Relaxed structures: amorphous Sn57Zn36Ga7 oxide

A learned potential made each cell by melting and quenching, and DFT then relaxed it at 0 K.

A cell of the glass, with its volume free (Ga2O61Sn22Zn14), relaxed in r2SCAN+rVV10:
99
Lattice="10.6085 0 0 0 10.6085 0 0 0 10.6085" pbc="T T T"
O 7.363 7.127 0.178
O 5.2 8.988 0.153
O 5.446 1.159 0.276
O 8.272 1.652 0.436
O 1.832 5.759 0.473
Zn 1.932 2.745 1.019
Zn 6.495 5.572 1.044
O 0.315 0.541 1.079
O 3.543 3.729 1.129
Sn 10.509 5.487 1.148
O 10.299 3.328 1.238
O 4.637 6.385 1.244
O 8.29 9.398 1.266
Sn 10.206 9.249 1.397
Zn 7.096 0.336 1.476
Zn 4.872 2.459 1.6
Zn 2.141 10.603 1.632
Sn 8.207 3.219 1.85
O 8.597 5.3 1.855
Sn 4.651 8.277 2.01
O 6.301 3.83 2.202
Sn 3.108 5.371 2.167
O 10.331 7.259 2.22
O 3.601 9.878 2.582
Zn 7.552 8.556 2.83
O 1.017 9.38 2.761
O 6.051 9.838 2.796
O 1.853 2.265 2.93
O 1.05 5.013 2.869
O 2.877 7.237 2.946
O 7.873 1.5 3
O 6.1 7.302 3.189
O 4.747 1.856 3.447
Zn 8.752 5.887 3.638
Sn 0.326 3.203 3.767
Sn 1.105 7.643 3.815
Zn 5.552 3.719 3.931
O 8.994 3.767 3.892
O 3.833 4.643 3.886
O 8.749 9.401 4.086
Sn 4.726 10.559 4.183
Zn 3.157 2.511 4.436
O 10.455 1.315 4.675
Sn 8.395 0.705 4.761
O 7.225 5.586 4.797
O 10.025 6.707 4.861
O 3.003 0.596 5.064
Sn 5.951 7.129 5.194
O 4.456 8.667 5.225
O 0.564 8.969 5.313
O 6.274 0.504 5.459
O 0.672 4.003 5.556
Ga 7.89 4.001 5.564
Zn 3.168 5.125 5.636
O 6.049 3.499 5.723
O 1.981 6.726 5.687
Sn 1.224 0.182 5.818
Sn 9.218 8.411 5.851
O 8.264 2.21 6.149
O 7.288 8.152 6.137
O 3.354 3.295 6.229
O 4.62 6.32 6.49
O 9.119 10.33 6.527
Sn 0.302 5.745 6.592
Sn 6.007 1.884 6.94
Zn 10.081 2.708 6.899
O 9.102 4.68 6.903
Sn 3.363 8.167 6.932
O 1.065 1.657 7.168
O 2.149 9.746 7.316
O 9.998 7.401 7.498
Zn 5.282 4.924 7.911
Sn 2.541 2.745 8
O 1.44 4.819 7.988
O 4.244 1.393 8.072
O 6.54 3.48 8.187
O 4.857 9.018 8.164
Ga 8.431 10.51 8.251
O 6.859 0.821 8.438
O 7.419 6.279 8.361
O 2.296 7.485 8.508
O 9.4 2.84 8.77
Sn 8.273 4.497 8.838
O 7.765 8.895 8.843
O 3.748 4.035 8.923
O 10.053 0.079 9.078
Zn 1.25 9.381 9.077
O 4.739 6.309 9.191
Sn 2.761 5.743 9.314
Sn 6.073 7.761 9.343
Sn 8.995 7.418 9.379
Sn 4.437 10.533 9.546
O 1.503 2.409 9.804
O 9.79 5.603 9.83
Zn 6.714 2.273 9.864
Sn 10.209 1.717 10.216
O 10.598 8.308 10.254
O 2.617 10.272 10.275
O 7.358 4.049 10.575

A cell of the glass, with its volume free (Ga2O61Sn22Zn14), relaxed in r2SCAN+rVV10:
99
Lattice="10.7376 0 0 0 10.7376 0 0 0 10.7376" pbc="T T T"
O 10.208 9.266 0.025
Sn 10.003 2.631 0.377
O 2.055 0.579 0.531
O 7.167 6.315 0.454
O 4.789 10.563 0.596
O 10.417 6.728 0.733
O 5.969 3.737 0.827
Sn 4.018 4.383 0.833
O 6.897 1.202 1.041
O 8.703 4.02 0.963
O 9.662 0.89 1.122
Zn 1.471 7.204 1.254
Sn 6.528 9.977 1.645
O 2.4 5.565 1.658
Zn 9.642 8.366 1.69
O 0.648 3.023 1.85
O 2.741 8.692 1.783
Zn 9.736 5.372 1.928
Sn 2.033 1.511 2.334
O 3.231 3.162 2.25
Zn 6.794 2.824 2.386
O 4.874 5.627 2.351
Sn 6.843 6.29 2.425
Zn 3.951 7.312 2.44
O 5.914 8.092 2.479
O 8.391 9.626 2.508
O 0.685 0.138 2.971
Sn 9.437 0.482 3.017
O 8.716 6.837 2.979
Sn 1.779 4.365 3.204
O 0.449 8.104 3.151
O 3.266 0.267 3.373
O 8.315 2.152 3.375
O 6.047 10.456 3.525
O 7.005 4.699 3.628
O 0.061 5.289 3.599
Sn 1.908 9.429 3.706
O 5.323 2.65 3.831
O 3.422 8.165 4.237
O 1.65 2.58 4.28
Zn 5.553 8.585 4.437
Sn 5.198 4.562 4.541
Sn 4.863 0.865 4.614
O 3.172 5.054 4.557
Sn 10.126 7.037 4.558
O 9.529 0.657 5.018
O 5.35 6.6 5.122
Ga 8.224 1.964 5.184
O 9.327 8.648 5.458
O 1.27 9.92 5.574
O 1.265 6.955 5.677
Sn 3.422 6.796 5.757
O 6.589 1.322 5.923
O 5.242 9.854 5.891
O 3.475 0.988 6.051
Sn 1.811 2.081 6.211
O 9.61 5.99 6.302
Ga 10.231 10.243 6.348
O 5.195 4.001 6.465
O 8.451 3.045 6.627
O 0.47 3.619 6.724
Sn 0.775 5.535 7.057
Zn 1.615 8.686 7.06
O 0.352 1.1 7.25
Zn 6.549 2.927 7.223
Sn 6.731 10.385 7.183
O 2.851 5.591 7.293
O 3.412 8.18 7.288
Zn 8.728 8.257 7.258
Zn 3.865 10.201 7.343
O 8.658 10.487 7.501
Zn 8.351 5.659 7.721
O 6.732 8.449 7.69
O 2.779 2.677 7.898
O 10.703 8.853 7.865
Sn 9.863 2.628 8.025
Zn 4.056 4.187 8.071
O 5.486 0.397 8.528
O 6.612 5.744 8.688
O 0.638 6.037 8.895
O 2.776 10.522 8.922
O 9.006 4.274 8.959
O 8.706 7.299 8.976
O 6.411 2.936 9.117
Zn 3.275 6.862 9.056
Sn 2.282 1.643 9.534
O 8.971 1.654 9.541
O 0.625 2.779 9.632
Sn 6.656 7.668 9.58
Sn 10.605 7.719 9.615
O 3.927 5.156 9.772
O 4.668 8.02 10.031
O 1.958 7.985 10.081
Sn 7.304 4.476 10.159
Zn 8.942 10.556 10.2
Sn 5.624 1.46 10.262
O 3.885 2.482 10.416
O 7.298 9.339 10.599
Sn 3.226 9.48 10.668

A cell of the glass, with its volume free (Ga2O61Sn22Zn14), relaxed in r2SCAN+rVV10:
99
Lattice="10.6662 0 0 0 10.6662 0 0 0 10.6662" pbc="T T T"
Zn 7.913 3.209 0.003
O 3.115 6.958 0.217
O 8.015 7.264 0.278
Sn 9.948 7.06 0.518
O 5.288 8.459 0.462
Sn 9.794 0.021 0.63
Zn 5.138 6.334 0.601
Sn 2.187 5.099 0.655
O 1.096 3.343 0.871
O 4.117 4.357 0.999
O 8.93 1.803 1.112
Sn 7.102 8.928 1.114
Sn 3.432 8.813 1.288
O 6.35 0.172 1.617
O 6.858 3.178 1.696
O 9.472 4.676 1.909
O 8.883 9.546 1.994
O 6.306 5.644 2.091
O 0.315 0.799 2.241
Sn 10.41 2.84 2.287
O 1.653 8.521 2.342
O 3.187 10.617 2.358
O 10.007 7.151 2.497
Zn 5.047 3.656 2.561
O 1.923 5.54 2.595
Ga 7.796 4.596 2.676
O 4.22 7.468 2.725
Sn 7.375 1.442 2.827
O 3.244 2.726 3.122
O 7.009 8.194 3.076
Sn 1.36 10.194 3.42
Zn 10.635 5.562 3.457
O 8.66 2.811 3.62
Zn 2.556 7.267 3.632
O 5.725 2.07 3.747
Sn 5.746 6.587 3.746
Sn 9.006 8.375 3.689
Sn 4.038 1.079 3.946
O 0.54 3.697 3.934
Sn 2.52 4.233 4.168
O 7.804 0.039 4.28
O 7.66 5.673 4.298
O 4.718 4.823 4.359
O 10.351 9.656 4.481
O 4.549 9.885 4.523
Zn 6.377 9.413 4.824
O 2.181 0.631 4.901
O 2.278 6.016 5.086
O 10.194 6.801 5.072
O 2.076 8.651 5.25
O 5.476 7.67 5.379
Zn 8.794 2.894 5.602
O 8.179 8.384 5.569
O 2.483 3.266 5.933
O 10.046 1.48 6.037
Zn 5.707 4.185 5.997
Sn 9.046 10.461 5.959
Sn 8.461 6.249 6.167
Sn 3.354 9.94 6.211
O 4.402 1.048 6.256
O 6.956 2.762 6.272
Sn 1.126 7.172 6.27
Zn 1.182 1.885 6.507
O 9.357 4.451 6.505
O 6.643 5.68 6.881
O 7.332 0.028 7.05
Sn 5.372 7.219 7.309
Sn 5.963 1.53 7.427
O 1.119 5.562 7.423
Sn 2.744 4.381 7.545
O 3.69 6.202 7.604
O 4.631 3.441 7.711
O 4.1 8.788 7.651
O 9.76 9.649 7.675
O 2.173 0.216 7.752
O 9.264 6.596 8.012
O 1.407 8.085 8.02
O 0.912 3.139 8.219
Sn 10.21 4.737 8.344
O 6.767 7.852 8.519
Zn 7.878 9.37 8.457
O 5.331 0.193 8.847
Sn 0.741 9.747 8.823
Zn 2.98 7.512 9.017
Ga 3.545 0.268 9.198
Zn 7.532 6.119 9.224
O 6.446 2.448 9.533
O 2.854 4.471 9.518
O 8.737 4.507 9.631
O 5.786 5.368 9.729
Sn 4.751 3.637 9.805
O 0.299 0.757 9.854
Zn 1.517 2.339 9.939
O 3.459 1.932 9.972
O 2.688 9.578 10.132
O 0.522 5.858 10.287
O 7.984 10.176 10.262
Zn 6.333 0.725 10.427
O 10.553 8.883 10.512

A cell of the glass, with its volume free (Ga2O61Sn22Zn14), relaxed in r2SCAN+rVV10:
99
Lattice="10.7396 0 0 0 10.7396 0 0 0 10.7396" pbc="T T T"
Sn 0.602 2.327 0.102
Sn 9.006 4.588 0.191
O 10.346 6.066 0.242
Zn 2.915 4.481 0.284
O 5.612 6.46 0.421
O 4.684 3.683 0.504
Zn 1.258 10.02 0.598
O 2.394 6.373 0.665
Sn 4.132 7.602 0.92
O 5.475 9.177 0.997
O 10.479 0.796 1.207
O 2.074 2.902 1.45
O 10.195 3.44 1.433
Sn 6.13 4.856 1.386
Ga 7.225 8.565 1.363
Zn 3.496 1.538 1.679
O 9.028 7.865 1.74
Zn 6.617 0.717 1.788
Zn 0.654 6.64 1.762
O 2.609 10.564 1.898
O 8.047 5.134 1.978
O 0.731 8.711 2.303
O 7.889 10.123 2.293
O 7.587 2.292 2.49
Sn 9.467 1.904 2.593
O 5.077 1.334 2.833
O 6.758 7.302 2.781
O 3.747 7.794 2.873
Sn 9.656 9.436 2.932
O 5.276 4.487 3.135
Zn 1.338 3.478 3.24
O 10.47 5.986 3.317
Sn 2.404 9.201 3.329
Sn 8.56 6.595 3.415
O 2.247 5.117 3.666
Zn 6.177 2.836 3.751
O 10.083 0.423 3.9
Zn 5.403 7.707 4.047
O 10.256 3.024 4.106
Zn 5.291 0.084 4.228
O 1.959 1.96 4.429
O 9.226 8.319 4.516
Sn 3.901 4.84 4.639
Zn 0.953 6.295 4.792
O 6.115 9.262 4.841
O 3.275 10.266 4.769
O 1.708 8.101 4.945
O 4.555 3.093 5.324
O 7.356 3.084 5.29
O 8.263 5.784 5.283
O 4.968 6.339 5.274
Sn 0.399 1.413 5.504
Zn 3.466 1.456 5.608
Sn 9.19 4.006 5.583
O 0.287 4.882 5.988
O 5.537 0.846 6.099
Zn 9.29 8.905 6.357
Sn 2.373 9.363 6.432
O 0.432 10.356 6.399
O 9.637 2.17 6.514
O 3.057 5.212 6.591
Sn 6.022 2.811 6.767
Sn 5.904 9.524 6.803
O 4.107 8.45 6.885
O 1.591 2.522 7.167
O 7.874 9.967 7.17
O 3.086 0.358 7.273
Sn 4.639 6.44 7.305
O 6.053 4.858 7.438
O 6.403 7.496 7.437
O 8.76 4.29 7.541
Sn 1.445 4.495 7.595
Sn 7.793 6.045 7.575
O 9.255 7.522 7.797
O 1.46 8.716 8.024
O 7.171 2.076 8.33
Ga 9.044 2.416 8.26
O 4.596 2.742 8.281
Zn 0.276 10.244 8.548
Sn 2.847 1.729 8.683
O 0.812 5.992 8.659
O 5.71 10.142 8.696
O 9.46 0.63 8.971
O 3.703 6.469 9.048
Sn 7.647 10.541 9.128
Sn 1.961 7.399 9.441
O 2.019 3.474 9.545
O 9.97 3.253 9.638
O 8.102 5.993 9.655
O 1.375 0.753 9.756
Sn 9.424 7.518 9.869
Sn 5.751 2.478 9.956
O 0.316 8.637 10.205
Zn 4.581 10.11 10.233
O 8 8.905 10.287
O 4.035 1.243 10.367
O 3.048 8.84 10.481
O 6.801 0.897 10.643
O 7.171 3.723 10.722
